Relaxed crystal structures

VSb2O5 (Pnma), relaxed in r2SCAN+U:
{"group": "Pnma", "cell": {"a": 5.511, "b": 17.935, "c": 4.875}, "sites": [["V", "4c", 0.1723, 0.25, 0.1208], ["Sb", "8d", 0.1777, 0.5891, 0.9678], ["O", "4c", 0.1586, 0.25, 0.7936], ["O", "8d", 0.0763, 0.6787, 0.7426], ["O", "8d", 0.1342, 0.0439, 0.1604]]}

GaV3O9 (C2/m), relaxed in r2SCAN+U:
{"group": "C2/m", "cell": {"a": 11.794, "b": 3.599, "c": 14.656, "beta": 98.04}, "sites": [["Ga", "4i", 0.7165, 0, 0.4193], ["V", "4i", 0.3694, 0, 0.117], ["V", "4i", 0.6725, 0, 0.167], ["V", "4i", 0.4182, 0, 0.3871], ["O", "4i", 0.3488, 0, 0.0078], ["O", "4i", 0.6856, 0, 0.2777], ["O", "4i", 0.2025, 0, 0.1415], ["O", "4i", 0.8371, 0, 0.1409], ["O", "4i", 0.5245, 0, 0.1351], ["O", "4i", 0.4021, 0, 0.2758], ["O", "4i", 0.8852, 0, 0.4093], ["O", "4i", 0.2568, 0, 0.4335], ["O", "4i", 0.5604, 0, 0.4256]]}
